Relaxed point defects in InSbO4 (P2/c)

Each is one defect in a periodic cell, named by the atoms that it adds and removes. Nearby atoms may have rearranged, and its site needn't be the most stable one. Unless it was free, the lattice is the bulk crystal's, which may come from another functional.

In in place of one O atom (In17O63Sb16, charge +5), loosely relaxed in r2SCAN:
96
Lattice="9.6315 -5.7632 -0.1655 -9.6315 -5.7632 0.1655 0.359 -5.7632 -10.4527" pbc="T T T"
O 4.154 -11.92 -10.338
O -0.827 -6.676 -10.265
O -0.688 -12.226 -10.057
O 4.006 -9.282 -10.051
O -5.529 -12.095 -10.001
O -0.834 -15.349 -9.858
O -1.01 -9.442 -9.922
O -5.976 -9.374 -9.659
Sb 5.207 -10.559 -9.268
In 0.361 -13.858 -9.173
In 2.779 -7.725 -9.204
Sb 0.108 -5.405 -9.239
In -2.487 -13.256 -9.101
In 3.209 -13.171 -9.128
Sb 0.314 -10.554 -9.149
In -2.227 -7.823 -9.075
Sb -4.595 -10.592 -9.017
O 6.424 -9.313 -8.459
O 1.594 -9.395 -8.357
O 6.124 -12.123 -8.307
O 1.372 -12.244 -8.218
O -3.412 -9.327 -8.183
O 1.367 -6.406 -8.152
O -3.556 -11.983 -7.981
O 4.009 -11.042 -7.668
O -0.876 -13.718 -7.479
O -0.729 -10.98 -7.484
O -0.777 -5.272 -7.499
O -5.723 -10.999 -7.383
O -0.954 -8.01 -7.356
O 3.869 -8.005 -7.405
O -5.778 -8.016 -7.133
In 7.454 -9.648 -6.665
In 2.702 -9.648 -6.556
Sb 4.98 -6.701 -6.529
Sb 0.254 -12.403 -6.428
In -2.178 -9.644 -6.445
Sb 0.229 -6.781 -6.446
Sb -4.538 -6.675 -6.409
In -6.863 -9.69 -6.228
O 6.328 -7.928 -5.906
O 1.458 -13.787 -5.83
O 6.052 -10.918 -5.672
O 1.487 -8.001 -5.709
O -3.306 -7.93 -5.657
O 1.234 -5.185 -5.623
O 1.292 -10.957 -5.533
O -3.602 -10.941 -5.485
O -0.881 -12.073 -4.865
O 3.912 -6.291 -4.909
O 3.763 -9.297 -4.777
O -5.687 -6.299 -4.803
O -0.861 -6.317 -4.85
O -1.036 -3.521 -4.795
O -1.039 -9.291 -4.694
O -5.811 -9.255 -4.539
In 7.353 -7.685 -4.085
Sb 4.952 -10.585 -3.99
Sb 0.154 -4.776 -3.953
Sb 0.154 -10.556 -3.884
In 2.579 -7.684 -3.917
Sb -4.62 -10.571 -3.811
In -7.047 -7.636 -3.809
In -2.254 -7.633 -3.841
O 6.154 -9.298 -3.235
O 1.378 -3.531 -3.155
O -3.404 -9.297 -3.058
O 6.031 -6.33 -3.067
O 1.195 -12.095 -3.003
O 1.347 -9.3 -3.043
O 1.206 -6.284 -2.975
O -3.652 -6.298 -2.855
O -0.936 -11.014 -2.253
O -0.981 -5.182 -2.31
O 3.926 -5.169 -2.348
O -1.163 -2.314 -2.181
O 3.589 -7.929 -2.079
O -5.773 -5.152 -2.146
O -1.104 -7.985 -2.037
O -6 -7.934 -1.998
Sb 4.935 -6.689 -1.456
Sb 0.073 -6.611 -1.407
In 2.51 -3.879 -1.373
Sb 0.083 -1.081 -1.448
In -2.341 -9.655 -1.314
In 2.451 -9.654 -1.3
In -2.423 -3.893 -1.297
Sb -4.789 -6.671 -1.234
O 5.956 -8.059 -0.577
O -3.545 -7.984 -0.494
O 1.248 -2.285 -0.509
O 5.999 -5.223 -0.425
O 1 -11.082 -0.3
O 1.265 -7.908 -0.346
O 1.026 -5.186 -0.35
O -3.766 -5.229 -0.171

In in place of one O atom (In17O63Sb16, charge +2, atomic moments summing to 0.8 μB), loosely relaxed in r2SCAN:
96
Lattice="9.6315 -5.7632 -0.1655 -9.6315 -5.7632 0.1655 0.359 -5.7632 -10.4527" pbc="T T T"
O 4.131 -11.945 -10.331
O -0.702 -6.474 -10.133
O -0.624 -12.271 -10.016
O -5.518 -12.101 -10.01
O 3.976 -9.291 -10.042
O -1.039 -15.159 -9.908
O -0.966 -9.416 -9.926
O -5.817 -9.359 -9.758
Sb 5.18 -10.569 -9.258
In 2.749 -7.71 -9.198
In -2.368 -13.39 -9.137
In 3.197 -13.239 -9.149
Sb 0.319 -10.583 -9.137
In -2.115 -7.73 -9.082
Sb 0.284 -5.103 -9.139
In 0.547 -14.031 -9.018
Sb -4.52 -10.611 -9.045
O 1.586 -9.386 -8.356
O 6.337 -9.315 -8.39
O 6.094 -12.148 -8.324
O 1.357 -12.175 -8.181
O -3.334 -9.33 -8.241
O 1.341 -6.478 -8.125
O -3.514 -12.062 -8.048
O 3.998 -11.036 -7.646
O -0.762 -10.969 -7.469
O -0.877 -5.361 -7.467
O -0.898 -13.717 -7.436
O -5.668 -10.985 -7.41
O 3.851 -7.999 -7.399
O -0.967 -8.065 -7.322
O -5.762 -8.019 -7.14
In 7.483 -9.665 -6.657
In 2.672 -9.639 -6.559
Sb 5.011 -6.711 -6.571
In -2.187 -9.642 -6.458
Sb 0.209 -6.786 -6.477
Sb 0.222 -12.386 -6.428
Sb -4.544 -6.676 -6.412
In -6.944 -9.671 -6.341
O 6.325 -7.943 -5.878
O 1.436 -13.76 -5.806
O 6.055 -10.926 -5.666
O 1.455 -8.009 -5.691
O -3.32 -7.938 -5.651
O 1.224 -5.193 -5.625
O -3.601 -10.946 -5.507
O 1.27 -10.946 -5.522
O -0.905 -12.071 -4.853
O 3.926 -6.323 -4.938
O 3.757 -9.307 -4.783
O -5.692 -6.312 -4.797
O -0.86 -6.344 -4.837
O -1.066 -9.313 -4.681
O -1.05 -3.546 -4.745
O -5.871 -9.298 -4.602
In 7.367 -7.685 -4.059
Sb 4.952 -10.589 -3.996
Sb 0.142 -10.565 -3.871
In 2.572 -7.68 -3.928
Sb 0.155 -4.819 -3.939
Sb -4.657 -10.58 -3.843
In -7.078 -7.655 -3.817
In -2.26 -7.646 -3.847
O 6.164 -9.31 -3.227
O 1.368 -3.556 -3.153
O -3.445 -9.306 -3.07
O 1.354 -9.304 -3.066
O 6.012 -6.326 -3.083
O 1.152 -12.117 -3.005
O 1.196 -6.308 -2.964
O -3.666 -6.312 -2.874
O 3.897 -5.177 -2.366
O -0.975 -5.189 -2.283
O -0.959 -10.985 -2.249
O -5.784 -5.161 -2.169
O -1.128 -7.974 -2.072
O 3.628 -7.946 -2.115
O -1.18 -2.243 -2.111
O -6.012 -7.942 -2.02
Sb 4.932 -6.681 -1.454
Sb 0.065 -6.647 -1.363
In 2.485 -3.878 -1.365
Sb 0.078 -1.005 -1.362
In -2.359 -9.636 -1.31
In 2.45 -9.65 -1.311
In -2.395 -3.875 -1.283
Sb -4.806 -6.672 -1.244
O 6.031 -8 -0.58
O -3.595 -7.975 -0.509
O 1.255 -2.276 -0.516
O 1.07 -11.065 -0.39
O 1.27 -7.923 -0.393
O 5.948 -5.209 -0.44
O 1.035 -5.19 -0.349
O -3.753 -5.219 -0.232

In in place of one O atom (In17O63Sb16, charge +4, atomic moments summing to 0.7 μB), loosely relaxed in r2SCAN:
96
Lattice="9.6315 -5.7632 -0.1655 -9.6315 -5.7632 0.1655 0.359 -5.7632 -10.4527" pbc="T T T"
O 4.135 -11.92 -10.347
O -0.752 -6.564 -10.18
O -0.643 -12.272 -10.027
O -5.527 -12.09 -10.009
O 3.99 -9.283 -10.043
O -0.981 -15.26 -9.879
O -0.984 -9.44 -9.922
O -5.901 -9.363 -9.7
Sb 5.191 -10.564 -9.264
In 2.762 -7.712 -9.199
Sb 0.192 -5.219 -9.188
In 0.453 -13.961 -9.101
In -2.426 -13.336 -9.113
In 3.215 -13.195 -9.144
Sb 0.32 -10.581 -9.145
In -2.162 -7.777 -9.079
Sb -4.554 -10.6 -9.032
O 1.589 -9.401 -8.359
O 6.369 -9.317 -8.411
O 6.094 -12.147 -8.322
O 1.373 -12.228 -8.203
O -3.364 -9.332 -8.216
O 1.354 -6.419 -8.14
O -3.536 -12.028 -8.021
O 3.997 -11.046 -7.661
O -0.885 -13.719 -7.454
O -0.734 -10.982 -7.478
O -0.837 -5.313 -7.485
O -5.691 -10.991 -7.399
O 3.853 -7.998 -7.402
O -0.958 -8.038 -7.336
O -5.782 -8.024 -7.143
In 7.466 -9.656 -6.648
In 2.688 -9.646 -6.558
Sb 4.998 -6.707 -6.554
In -2.178 -9.643 -6.453
Sb 0.219 -6.779 -6.465
Sb 0.242 -12.4 -6.424
Sb -4.548 -6.68 -6.413
In -6.895 -9.695 -6.273
O 6.328 -7.934 -5.89
O 1.449 -13.781 -5.824
O 6.049 -10.927 -5.673
O 1.472 -8.002 -5.707
O -3.317 -7.935 -5.661
O 1.224 -5.186 -5.624
O 1.284 -10.957 -5.527
O -3.601 -10.944 -5.501
O -0.89 -12.073 -4.859
O 3.919 -6.303 -4.929
O 3.762 -9.304 -4.783
O -5.692 -6.309 -4.804
O -0.86 -6.328 -4.846
O -1.041 -3.532 -4.761
O -1.051 -9.304 -4.688
O -5.839 -9.274 -4.568
In 7.362 -7.684 -4.067
Sb 4.953 -10.59 -3.995
Sb 0.15 -10.562 -3.876
In 2.578 -7.682 -3.927
Sb 0.154 -4.8 -3.941
Sb -4.637 -10.576 -3.831
In -7.065 -7.644 -3.81
In -2.255 -7.637 -3.848
O 6.16 -9.306 -3.234
O 1.375 -3.547 -3.152
O -3.426 -9.297 -3.073
O 1.353 -9.302 -3.055
O 6.024 -6.323 -3.076
O 1.171 -12.106 -2.995
O 1.201 -6.3 -2.966
O -3.659 -6.307 -2.866
O 3.914 -5.171 -2.361
O -0.949 -10.997 -2.25
O -0.977 -5.188 -2.292
O -5.779 -5.16 -2.162
O -1.111 -7.981 -2.052
O 3.613 -7.936 -2.099
O -1.176 -2.273 -2.135
O -6.004 -7.939 -2.009
Sb 4.936 -6.681 -1.457
Sb 0.071 -6.631 -1.383
In 2.5 -3.875 -1.368
Sb 0.073 -1.036 -1.394
In -2.36 -9.647 -1.324
In 2.461 -9.649 -1.308
In -2.41 -3.883 -1.29
Sb -4.796 -6.671 -1.239
O 5.996 -8.025 -0.577
O -3.566 -7.979 -0.501
O 1.256 -2.269 -0.512
O 1.278 -7.912 -0.363
O 5.971 -5.214 -0.432
O 1.023 -11.045 -0.343
O 1.031 -5.19 -0.349
O -3.762 -5.22 -0.206

In in place of one Sb atom (In17O64Sb15, charge -2), relaxed in r2SCAN:
96
Lattice="9.6315 -5.7632 -0.1655 -9.6315 -5.7632 0.1655 0.359 -5.7632 -10.4527" pbc="T T T"
O 4.089 -12.097 -10.183
O -0.77 -6.362 -10.212
O -0.713 -12.069 -10.108
O -0.976 -14.949 -10.019
O -5.501 -12.1 -10.008
O 3.891 -9.321 -10
O -5.688 -9.324 -9.873
O -0.904 -9.327 -9.93
In 2.734 -13.447 -9.16
Sb 5.114 -10.593 -9.226
In 2.669 -7.619 -9.189
In 0.312 -16.277 -9.147
In -2.108 -13.446 -9.137
Sb -4.488 -10.593 -9.069
Sb 0.314 -10.593 -9.148
In -2.042 -7.618 -9.108
O 1.533 -9.329 -8.367
O 6.317 -9.325 -8.426
O 1.609 -14.956 -8.281
O 6.128 -12.1 -8.288
O -3.264 -9.321 -8.298
O 1.338 -12.072 -8.19
O -3.462 -12.097 -8.113
O 1.392 -6.366 -8.088
O 4.022 -10.943 -7.561
O -0.791 -10.961 -7.501
O -5.563 -10.947 -7.402
O 3.838 -7.965 -7.413
O -0.876 -5.274 -7.388
O -1.007 -13.718 -7.32
O -0.974 -8.008 -7.318
O -5.761 -7.953 -7.207
In 7.482 -9.643 -6.668
Sb 0.232 -12.465 -6.554
In 2.621 -9.602 -6.578
Sb 5.053 -6.699 -6.628
In -2.177 -9.627 -6.506
Sb 0.225 -6.682 -6.549
In -7.011 -9.642 -6.414
Sb -4.574 -6.675 -6.447
O 6.265 -7.971 -5.832
O 1.433 -13.717 -5.726
O 6.058 -10.947 -5.65
O -3.355 -7.95 -5.665
O 1.415 -7.984 -5.715
O 1.237 -10.954 -5.594
O -3.568 -10.963 -5.49
O 1.258 -5.208 -5.528
O 3.945 -6.35 -4.966
O -0.893 -12.095 -4.919
O 3.736 -9.324 -4.79
O -0.847 -6.375 -4.829
O -5.69 -6.333 -4.791
O -1.096 -9.347 -4.711
O -1.083 -3.581 -4.688
O -5.893 -9.34 -4.627
In 7.377 -7.662 -4.052
Sb 4.95 -10.596 -4.004
In 2.522 -7.661 -3.957
Sb 0.131 -10.618 -3.937
In -2.269 -7.671 -3.879
Sb 0.138 -4.855 -3.909
Sb -4.681 -10.614 -3.839
In -7.094 -7.67 -3.8
O 1.352 -9.345 -3.157
O 6.164 -9.325 -3.219
O -3.47 -9.34 -3.051
O 1.365 -3.585 -3.136
O 1.115 -12.138 -3.015
O 5.955 -6.351 -3.043
O -3.674 -6.334 -2.888
O 1.162 -6.332 -2.925
O 3.835 -5.2 -2.355
O -0.991 -10.972 -2.318
O -0.969 -5.19 -2.251
O 3.634 -7.971 -2.177
O -5.791 -5.184 -2.194
O -1.164 -7.955 -2.12
O -1.148 -2.221 -2.129
O -6.01 -7.95 -2.013
Sb 4.846 -6.698 -1.382
In -2.351 -9.644 -1.264
In 2.416 -9.644 -1.341
Sb 0.034 -6.701 -1.291
In 2.444 -3.864 -1.339
In -2.352 -3.839 -1.265
Sb 0.042 -0.919 -1.296
Sb -4.79 -6.675 -1.232
O 6.061 -7.964 -0.596
O 1.141 -11.038 -0.456
O -3.603 -7.953 -0.471
O 1.275 -7.953 -0.525
O 1.241 -2.245 -0.526
O 5.83 -5.183 -0.442
O -3.754 -5.181 -0.282
O 1.058 -5.198 -0.344

In in place of one Sb atom (In17O64Sb15, charge -1, atomic moments summing to 0.8 μB), loosely relaxed in r2SCAN:
96
Lattice="9.6315 -5.7632 -0.1655 -9.6315 -5.7632 0.1655 0.359 -5.7632 -10.4527" pbc="T T T"
O 4.098 -12.084 -10.196
O -0.788 -6.358 -10.225
O -0.71 -12.071 -10.109
O -0.955 -14.948 -10.013
O -5.498 -12.1 -10.005
O 3.907 -9.316 -10.007
O -0.909 -9.328 -9.932
O -5.748 -9.339 -9.832
In 2.746 -13.396 -9.166
Sb 5.122 -10.592 -9.233
In 2.681 -7.629 -9.194
In 0.32 -16.35 -9.146
In -2.123 -13.389 -9.129
Sb -4.497 -10.59 -9.063
Sb 0.313 -10.586 -9.147
In -2.053 -7.628 -9.106
O 6.38 -9.34 -8.471
O 1.537 -9.329 -8.366
O 1.589 -14.953 -8.283
O 6.127 -12.1 -8.291
O -3.28 -9.315 -8.292
O 1.336 -12.073 -8.188
O -3.471 -12.081 -8.099
O 1.417 -6.365 -8.071
O 4.03 -10.939 -7.571
O -0.8 -10.968 -7.506
O -0.967 -13.741 -7.353
O -5.579 -10.948 -7.4
O 3.858 -7.978 -7.424
O -0.869 -5.284 -7.398
O -0.966 -8.011 -7.323
O -5.776 -7.95 -7.212
In 7.488 -9.649 -6.667
In 2.627 -9.604 -6.576
Sb 5.046 -6.699 -6.621
Sb 0.23 -12.455 -6.549
In -2.181 -9.626 -6.504
Sb 0.228 -6.693 -6.538
In -6.988 -9.646 -6.391
Sb -4.574 -6.676 -6.448
O 6.283 -7.966 -5.855
O 1.437 -13.723 -5.746
O 6.056 -10.944 -5.656
O 1.422 -7.987 -5.713
O -3.354 -7.947 -5.669
O 1.235 -10.952 -5.592
O -3.575 -10.962 -5.49
O 1.256 -5.202 -5.535
O 3.94 -6.351 -4.963
O -0.897 -12.095 -4.921
O 3.74 -9.319 -4.79
O -0.846 -6.373 -4.828
O -5.692 -6.33 -4.794
O -1.099 -9.343 -4.708
O -1.078 -3.577 -4.696
O -5.886 -9.329 -4.618
In 7.373 -7.668 -4.059
Sb 4.95 -10.596 -4.005
In 2.526 -7.668 -3.952
Sb 0.128 -10.612 -3.935
In -2.27 -7.667 -3.877
Sb 0.14 -4.848 -3.911
Sb -4.682 -10.614 -3.839
In -7.094 -7.666 -3.802
O 6.16 -9.319 -3.22
O -3.478 -9.329 -3.06
O 1.345 -9.341 -3.149
O 1.367 -3.58 -3.138
O 1.113 -12.136 -3.017
O 5.958 -6.351 -3.047
O -3.671 -6.331 -2.884
O 1.164 -6.333 -2.923
O 3.84 -5.199 -2.355
O -0.988 -10.964 -2.309
O -0.968 -5.189 -2.253
O 3.613 -7.966 -2.154
O -5.788 -5.181 -2.189
O -1.17 -7.961 -2.096
O -1.156 -2.222 -2.131
O -6.011 -7.946 -2.008
Sb 4.851 -6.699 -1.39
In -2.376 -9.649 -1.288
In 2.412 -9.65 -1.343
Sb 0.037 -6.69 -1.296
In 2.448 -3.864 -1.342
In -2.359 -3.841 -1.268
Sb 0.04 -0.929 -1.307
Sb -4.789 -6.675 -1.23
O 6.043 -7.976 -0.588
O -3.587 -7.95 -0.465
O 1.229 -7.981 -0.489
O 1.232 -2.25 -0.522
O 1.139 -11.05 -0.446
O 5.845 -5.185 -0.445
O -3.761 -5.177 -0.273
O 1.067 -5.205 -0.337
